Relaxed structures: amorphous SiO2/HfO2 with an oxide layer of 75% Y and 25% Yb

Each slab has the added oxide between SiO2 below and HfO2 above. Learned potentials melted, quenched and relaxed it. DFT then relaxed only its middle, for up to 12 steps.

A slab (Hf24O108Si24Y6Yb2), relaxed in r2SCAN:
164
Lattice="10.5 0 0 0 10.5 0 0 0 29" pbc="T T F"
O 7.371 4.934 5.197
O 4.651 5.591 5.169
O 1.428 1.684 5.444
O 9.384 2.866 5.439
O 2.756 3.813 5.405
O 6.246 7.569 5.383
O 9.777 0.232 5.708
Si 6.162 5.963 5.686
O 4.251 1.66 5.871
Si 10.389 1.69 6.012
O 6.855 2.518 6.048
Si 8.045 3.649 6.025
Si 3.29 5.213 5.987
O 2.093 6.323 6
O 6.211 10.37 6.009
Si 2.782 2.344 6.093
O 8.3 8.687 6.157
O 0.492 8.458 6.347
Si 6.706 8.83 6.329
Si 5.757 1.38 6.484
Si 9.676 9.382 6.592
Si 1.117 7.121 7.038
O 6.214 5.723 7.291
O 8.59 4.231 7.465
O 3.717 4.89 7.518
O 10.267 6.33 7.524
O 10.495 1.789 7.644
O 2.528 2.356 7.711
O 6.161 8.542 7.826
O 5.701 1.542 8.097
O 9.468 9.701 8.163
O 0.676 4.146 8.329
Si 9.78 4.975 8.29
Si 5.046 5.304 8.323
O 2.06 7.514 8.309
Si 1.121 2.605 8.485
O 3.884 9.244 8.684
Si 5.135 8.245 9.022
O 4.695 6.679 9.062
O 5.557 4.048 9.192
Si 2.455 8.761 9.284
O 1.276 9.853 9.283
Si 5.448 2.436 9.432
Si 10.201 9.515 9.58
O 9.341 5.447 9.775
O 1.362 2.268 10.035
O 3.989 2.174 10.057
O 10.115 7.992 10.159
O 6.569 1.981 10.515
O 9.553 0.057 10.602
O 5.38 8.348 10.656
Si 10.033 6.506 10.805
O 2.773 8.476 10.862
Si 2.677 2.449 10.958
O 1.042 5.999 11.154
O 2.739 3.947 11.618
Si 4.101 7.825 11.588
O 3.68 6.267 11.712
Si 2.301 5.465 12.007
Si 6.734 1.709 12.099
O 9.11 6.489 12.127
Si 9.179 0.031 12.178
O 2.779 1.491 12.219
O 8.347 1.493 12.465
O 8.211 9.336 12.578
O 5.944 0.419 12.656
O 6.223 3.053 12.905
O 0.566 2.834 12.96
O 4.331 8.401 13.074
O 10.492 10.407 13.082
Yb 3.897 0.08 13.247
O 1.952 5.413 13.587
Si 8.933 6.753 13.715
Y 2.278 3.072 14.003
Y 9.445 3.035 14.118
Yb 6.833 9.246 14.101
O 7.473 7.196 14.23
O 10.206 7.579 14.36
O 4.469 1.913 14.451
Si 5.765 2.923 14.497
O 9.123 5.314 14.541
O 2.273 0.159 14.844
O 4.933 9.781 15.011
Hf 0.351 10.245 15.003
O 7.279 2.791 15.158
O 5.156 4.234 15.274
Hf 0.789 6.093 15.267
O 0.794 3.99 15.429
O 9.873 1.342 15.483
O 2.277 7.22 15.666
Hf 4.073 8.048 15.657
O 7.814 9.893 15.943
Y 7.103 5.606 15.986
O 5.439 6.844 16.067
Y 3.899 0.625 16.444
O 2.754 2.679 16.658
O 0.134 9.173 16.717
Y 7.819 1.551 16.933
O 5.513 1.955 17.035
Hf 4.408 3.725 17.213
O 0.201 5.694 17.316
O 4.195 9.017 17.339
Hf 1.023 3.776 17.416
O 8.252 6.86 17.456
Hf 8.496 8.91 17.581
O 9.645 3.015 17.723
O 6.236 4.481 17.816
O 2.794 4.967 17.782
O 2.283 0.388 17.967
O 9.268 0.292 18.308
Hf 1.018 9.398 18.505
O 6.97 9.22 18.725
Hf 9.47 6.233 19.009
O 2.394 8.043 18.971
O 9.906 8.147 19.038
O 1.187 2.76 19.235
O 4.356 2.965 19.221
O 7.736 2.33 19.341
Y 5.041 8.699 19.296
Hf 9.801 1.838 19.386
Hf 2.551 6.157 19.395
Hf 2.839 1.577 19.496
Hf 6.39 3.712 19.607
O 7.86 5.197 19.9
O 0.711 5.501 19.896
O 4.176 0.103 19.96
O 0.797 0.311 19.981
O 4.362 5.705 19.956
O 6.035 1.569 21.545
O 9.543 1.572 21.544
O 2.54 6.819 21.548
O 6.038 6.82 21.548
O 9.541 6.823 21.545
O 2.54 1.571 21.551
O 2.538 4.297 21.741
O 6.035 4.298 21.737
O 9.537 4.3 21.738
O 2.541 9.546 21.739
O 6.037 9.548 21.744
O 9.54 9.552 21.739
Hf 0.791 0.168 22.032
Hf 4.288 0.166 22.037
Hf 7.788 0.165 22.03
Hf 0.787 5.417 22.031
Hf 4.287 5.418 22.033
Hf 7.787 5.417 22.031
Hf 2.538 2.833 23.133
Hf 6.036 2.832 23.127
Hf 9.538 2.831 23.126
Hf 2.538 8.082 23.131
Hf 6.038 8.081 23.132
Hf 9.539 8.084 23.128
O 0.788 1.542 23.503
O 4.289 1.543 23.506
O 7.789 1.542 23.496
O 0.789 6.794 23.499
O 4.288 6.792 23.503
O 7.79 6.792 23.5
O 0.785 3.983 23.557
O 4.288 3.984 23.559
O 7.785 3.982 23.552
O 0.789 9.235 23.557
O 4.287 9.233 23.563
O 7.788 9.233 23.556

A slab (Hf24O108Si24Y6Yb2), relaxed in r2SCAN:
164
Lattice="10.5 0 0 0 10.5 0 0 0 29" pbc="T T F"
O 0.847 8.879 5.011
O 0.932 1.259 5.227
O 0.265 6.257 5.338
O 2.784 7.264 5.354
Si 1.23 7.497 5.782
O 1.045 3.868 5.932
Si 0.783 10.255 5.862
O 8.918 4.305 6
O 5.348 8.243 5.964
O 4.71 5.647 6.091
Si 10.377 4.962 6.245
Si 4.135 7.156 6.21
Si 1.398 2.364 6.356
O 9.794 10.191 6.459
O 8.168 1.87 6.582
O 4.761 0.127 6.748
O 2.973 2.084 6.658
O 6.418 3.913 6.779
O 2.071 10.156 6.881
Si 7.937 3.423 6.955
Si 5.804 9.42 7.032
O 7.31 9.97 6.964
Si 8.584 0.428 7.206
Si 3.33 0.616 7.287
Si 5.347 4.935 7.407
O 1.03 7.616 7.411
O 0.608 2.029 7.737
O 10.328 5.417 7.807
O 3.703 7.353 7.769
O 4.253 4.157 8.316
O 5.888 6.121 8.429
O 8.192 3.64 8.529
O 5.713 8.797 8.536
Si 0.256 6.779 8.576
O 9.165 0.664 8.728
Si 4.938 7.411 8.826
O 3.46 0.611 8.895
Si 10.4 1.635 9.15
O 9.517 7.476 9.305
O 1.382 6.445 9.699
Si 4.175 3.525 9.811
O 1.019 0.82 9.99
O 10.054 2.963 10.043
O 2.74 2.797 10.06
Si 8.635 3.786 10.076
Si 2.61 1.144 10.166
O 5.331 2.458 10.203
O 4.398 7.258 10.332
O 8.64 5.351 10.591
Si 9.009 6.953 10.775
O 6.909 0.337 10.896
O 4.082 4.668 10.97
O 7.677 2.955 11.068
Si 1.39 7.292 11.084
O 1.687 8.814 11.051
O 7.913 8.061 11.202
Si 6.472 1.869 11.262
Si 4.066 6.199 11.497
O 9.425 10.244 11.465
Si 7.939 9.731 11.648
O 2.909 0.841 11.706
O 10.387 6.892 11.754
O 2.51 6.475 12.054
Y 0.798 10.333 12.389
O 5.178 6.267 12.623
O 5.94 2.013 12.79
Y 2.659 2.806 12.893
O 7.463 9.703 13.165
O 0.811 1.935 13.334
O 0.586 8.674 13.866
Y 0.942 6.377 14.039
Si 5.351 6.237 14.244
O 1.803 4.356 14.39
O 7 6.489 14.454
O 3.68 2.141 14.626
Hf 5.523 1.519 14.676
O 9.542 5.36 14.698
O 4.737 7.648 14.737
O 5.054 10.119 14.738
Yb 6.839 8.829 14.849
O 4.649 5.011 14.908
Y 0.096 3.069 15.06
Si 8.382 6.245 15.4
O 9.898 0.367 15.649
O 8.847 7.819 15.605
Hf 0.273 8.957 15.798
O 7.249 0.415 15.873
O 1.445 7.244 15.91
O 2.104 9.932 16.021
O 5.766 2.914 16.114
Hf 3.941 8.988 16.05
O 8.574 2.713 16.15
Y 3.364 3.835 16.216
Si 8.662 1.098 16.366
O 1.401 2.337 16.578
O 7.749 5.63 16.775
O 5.991 8.424 16.936
O 4.362 0.198 17.175
Hf 2.437 0.864 17.451
Hf 6.958 3.648 17.485
O 0.141 5.283 17.848
O 3.418 8.206 17.801
O 0.133 8.636 17.871
O 8.714 0.88 17.993
O 3.073 5.226 17.954
Y 6.496 10.406 18.005
O 3.459 2.481 18.081
Yb 1.582 6.809 18.073
O 5.817 5.168 18.251
Hf 6.772 7.033 18.258
O 6.235 2.025 18.591
O 7.698 8.875 18.876
O 8.39 3.532 19.014
O 2.713 0.12 19.33
O 8.332 6.587 19.333
Hf 9.686 5.128 19.455
Hf 4.197 5.451 19.529
Hf 9.532 8.584 19.519
Hf 4.489 1.772 19.56
Hf 9.448 1.871 19.652
Hf 3.705 8.816 19.666
O 5.401 7.191 19.828
O 2.852 7.027 19.951
O 5.277 10.345 19.999
O 10.242 0.011 20.064
O 0.202 3.325 20.08
O 0.192 6.961 20.074
O 4.912 3.606 20.185
O 9.359 1.749 21.703
O 4.112 1.75 21.706
O 4.106 5.242 21.709
O 9.356 5.242 21.71
O 4.11 8.741 21.71
O 9.358 8.739 21.708
O 1.384 1.745 21.903
O 6.635 1.744 21.898
O 1.382 5.244 21.912
O 6.633 5.243 21.906
O 1.384 8.742 21.906
O 6.634 8.742 21.903
Hf 0.269 3.493 22.195
Hf 5.518 3.493 22.191
Hf 0.269 6.993 22.198
Hf 5.519 6.991 22.192
Hf 0.272 10.494 22.19
Hf 5.522 10.494 22.192
Hf 2.856 1.744 23.29
Hf 8.106 1.744 23.287
Hf 2.855 5.242 23.295
Hf 8.104 5.242 23.293
Hf 2.855 8.742 23.294
Hf 8.104 8.742 23.291
O 1.706 3.492 23.722
O 4.147 3.493 23.665
O 6.957 3.492 23.716
O 9.398 3.492 23.667
O 1.706 6.995 23.726
O 4.146 6.992 23.663
O 6.956 6.994 23.719
O 9.396 6.993 23.668
O 1.709 10.494 23.716
O 4.149 10.495 23.662
O 6.959 10.495 23.716
O 9.398 10.496 23.657
